Relaxed crystal structures

Cu2ZnGe5P8 (P-4), relaxed in r2SCAN:
{"group": "P-4", "cell": {"a": 5.379, "c": 10.685}, "sites": [["Zn", "1a", 0, 0, 0], ["Ge", "1b", 0, 0, 0.5], ["Ge", "1c", 0.5, 0.5, 0], ["Ge", "1d", 0.5, 0.5, 0.5], ["Cu", "2g", 0, 0.5, 0.251], ["Ge", "2g", 0, 0.5, 0.7577], ["P", "4h", 0.2417, 0.258, 0.1279], ["P", "4h", 0.746, 0.7578, 0.6318]]}

Cu2ZnGe5P8 (C2), relaxed in r2SCAN:
{"group": "C2", "cell": {"a": 7.606, "b": 10.685, "c": 7.611, "beta": 89.96}, "sites": [["Zn", "2a", 0, 0, 0], ["Ge", "2a", 0, 0.5083, 0], ["Ge", "2b", 0, -0.0094, 0.5], ["Ge", "2b", 0, 0.4987, 0.5], ["Cu", "4c", 0.2506, 0.2492, 0.7478], ["Ge", "4c", 0.2586, 0.2495, 0.2478], ["P", "4c", 0.2473, 0.1299, 0.9934], ["P", "4c", 0.2461, 0.128, 0.5066], ["P", "4c", 0.5083, 0.3715, 0.2485], ["P", "4c", 0.9939, 0.3682, 0.2475]]}

CuAlSi2P4 (I-4), relaxed in r2SCAN:
{"group": "I-4", "cell": {"a": 5.315, "c": 10.437}, "sites": [["Cu", "2a", 0, 0, 0], ["Si", "2b", 0, 0, 0.5], ["Al", "2c", 0, 0.5, 0.25], ["Si", "2d", 0, 0.5, 0.75], ["P", "8g", 0.26, 0.2425, 0.1207]]}

CuGaSi2P4 (I-4), relaxed in r2SCAN:
{"group": "I-4", "cell": {"a": 5.3, "c": 10.457}, "sites": [["Cu", "2a", 0, 0, 0], ["Si", "2b", 0, 0, 0.5], ["Ga", "2c", 0, 0.5, 0.25], ["Si", "2d", 0, 0.5, 0.75], ["P", "8g", 0.2589, 0.2418, 0.1203]]}

CuAlGe2P4 (I-4), relaxed in r2SCAN:
{"group": "I-4", "cell": {"a": 5.393, "c": 10.686}, "sites": [["Cu", "2a", 0, 0, 0], ["Ge", "2b", 0, 0, 0.5], ["Al", "2c", 0, 0.5, 0.25], ["Ge", "2d", 0, 0.5, 0.75], ["P", "8g", 0.2465, 0.242, 0.1204]]}

CuAlSi2P4 (Pc), relaxed in r2SCAN:
{"group": "Pn", "cell": {"a": 7.483, "b": 6.404, "c": 6.161, "beta": 90.08}, "sites": [["Cu", "2a", 0.25, 0.1625, 0], ["Si", "2a", 0.7514, 0.1751, 0.0058], ["Al", "2a", 0.0019, 0.3368, 0.5039], ["Si", "2a", -0.0005, 0.6719, 0.0045], ["P", "2a", 0.0016, 0.3372, 0.1178], ["P", "2a", -0.0002, 0.6824, 0.6355], ["P", "2a", 0.2431, 0.8323, 0.1368], ["P", "2a", 0.7585, 0.8445, 0.1325]]}

CuGaSi2P4 (Pc), relaxed in r2SCAN:
{"group": "Pn", "cell": {"a": 7.461, "b": 6.405, "c": 6.152, "beta": 90.07}, "sites": [["Cu", "2a", 0.25, 0.1621, 0], ["Si", "2a", 0.7517, 0.1751, 0.0052], ["Ga", "2a", 0.0029, 0.3376, 0.5028], ["Si", "2a", 0.0001, 0.6713, 0.0041], ["P", "2a", 0.0027, 0.3368, 0.1172], ["P", "2a", -0.0008, 0.6822, 0.6346], ["P", "2a", 0.2444, 0.833, 0.1357], ["P", "2a", 0.7588, 0.8447, 0.133]]}

CuAlGe2P4 (Pc), relaxed in r2SCAN:
{"group": "Pn", "cell": {"a": 7.596, "b": 6.538, "c": 6.263, "beta": 90.06}, "sites": [["Cu", "2a", 0.25, 0.1633, 0], ["Ge", "2a", 0.7508, 0.1735, 0.0041], ["Al", "2a", 0.0003, 0.3358, 0.5036], ["Ge", "2a", -0.0018, 0.6688, 0.0033], ["P", "2a", 0.0078, 0.3311, 0.1236], ["P", "2a", -0.0071, 0.6765, 0.6276], ["P", "2a", 0.2474, 0.8389, 0.1283], ["P", "2a", 0.7512, 0.8397, 0.1385]]}

CuGaGeSiP4 (Pc), relaxed in SCAN:
{"group": "Pn", "cell": {"a": 7.5, "b": 6.461, "c": 6.195, "beta": 90.08}, "sites": [["Cu", "2a", 0.25, 0.1641, 0], ["Ge", "2a", 0.7522, 0.174, 0.0044], ["Ga", "2a", 0.0019, 0.3407, 0.5035], ["Si", "2a", 0, 0.6698, 0.0047], ["P", "2a", 0.0099, 0.3403, 0.121], ["P", "2a", -0.0075, 0.6798, 0.6385], ["P", "2a", 0.2442, 0.8363, 0.1246], ["P", "2a", 0.7582, 0.835, 0.1371]]}
